Relaxed crystal structures

HfNi2N (I4/mmm), relaxed in r2SCAN:
{"group": "I4/mmm", "cell": {"a": 3.094, "c": 9.898}, "sites": [["Hf", "2a", 0, 0, 0], ["Ni", "4e", 0, 0, 0.3056], ["N", "2b", 0, 0, 0.5]]}

HfNi2N (P4/nmm), relaxed in r2SCAN:
{"group": "P4/nmm", "origin": 2, "cell": {"a": 3.822, "c": 6.467}, "sites": [["Hf", "2c", 0.25, 0.25, 0.1552], ["N", "2a", 0.75, 0.25, 0], ["Ni", "2b", 0.75, 0.25, 0.5], ["Ni", "2c", 0.25, 0.25, 0.7145]]}

HfNi2N (P21/c), relaxed in r2SCAN:
{"group": "P2_1/c", "cell": {"a": 27.352, "b": 4.453, "c": 4.458, "beta": 89.45}, "sites": [["N", "4e", 0.0366, 0, 0.2479], ["Hf", "4e", 0.045, -0.0001, 0.7474], ["Ni", "4e", 0.1069, 0.0009, 0.2438], ["N", "4e", 0.1772, -0.0012, 0.2395], ["Hf", "4e", 0.1692, 0.0006, 0.7401], ["N", "4e", 0.2502, -0.0002, 0.7355], ["Hf", "4e", 0.2598, -0.0054, 0.2341], ["Ni", "4e", 0.3242, 0.0852, 0.7239], ["Ni", "4e", 0.361, 0.6044, 0.7118], ["Ni", "4e", 0.4051, 0.3501, 0.0863], ["Ni", "4e", 0.4404, 0.8403, 0.9562], ["Ni", "4e", 0.482, 0.1603, 0.3144]]}

HfNi2N (Cmcm), relaxed in r2SCAN:
{"group": "Cmcm", "cell": {"a": 2.984, "b": 8.295, "c": 7.315}, "sites": [["Hf", "4c", 0, 0.4206, 0.25], ["Ni", "8f", 0, 0.1365, 0.0749], ["N", "4c", 0, 0.7201, 0.25]]}

HfNi2N (P2/c), relaxed in r2SCAN:
{"group": "P2/c", "cell": {"a": 36.404, "b": 4.448, "c": 4.47, "beta": 92.44}, "sites": [["Ni", "2e", 0, 0.2509, 0.25], ["N", "4g", 0.053, 0.75, 0.7684], ["Hf", "4g", 0.0466, 0.7501, 0.2662], ["N", "4g", 0.108, 0.75, 0.2875], ["Hf", "4g", 0.1143, 0.7499, 0.7897], ["Ni", "4g", 0.1609, 0.7503, 0.3059], ["N", "4g", 0.2137, 0.7488, 0.324], ["Hf", "4g", 0.2077, 0.7507, 0.822], ["N", "4g", 0.2686, 0.7498, 0.8433], ["Hf", "4g", 0.2757, 0.7444, 0.345], ["Ni", "4g", 0.3241, 0.836, 0.8558], ["Ni", "4g", 0.352, 0.3563, 0.8501], ["Ni", "4g", 0.3847, 0.1006, 0.2403], ["Ni", "4g", 0.4119, 0.588, 0.1177], ["Ni", "4g", 0.4421, 0.9119, 0.4907], ["Ni", "4g", 0.4706, 0.4065, 0.3719], ["Ni", "2f", 0.5, 0.9043, 0.25]]}

HfNi2N (P21/c), relaxed in r2SCAN:
{"group": "P2_1/c", "cell": {"a": 36.58, "b": 4.449, "c": 4.447, "beta": 91.33}, "sites": [["Hf", "4e", 0.0604, 0.0033, 0.2615], ["Hf", "4e", 0.1292, -0.0002, 0.7747], ["Hf", "4e", 0.2232, 0.5006, 0.2926], ["Hf", "4e", 0.2911, 0.0056, 0.3048], ["Ni", "4e", 0.0139, 0.5552, 0.2526], ["Ni", "4e", 0.1767, 0.5011, 0.7838], ["Ni", "4e", 0.339, 0.5851, 0.3082], ["Ni", "4e", 0.3669, 0.1048, 0.3033], ["Ni", "4e", 0.3996, 0.6484, 0.1906], ["Ni", "4e", 0.4265, 0.1608, 0.0667], ["Ni", "4e", 0.4571, 0.6597, 0.9344], ["Ni", "4e", 0.4847, 0.1556, 0.8155], ["N", "4e", 0.0696, 0.4995, 0.2633], ["N", "4e", 0.1242, 0.0008, 0.2737], ["N", "4e", 0.2292, 0.0009, 0.2936], ["N", "4e", 0.2838, 0.0003, 0.8042]]}
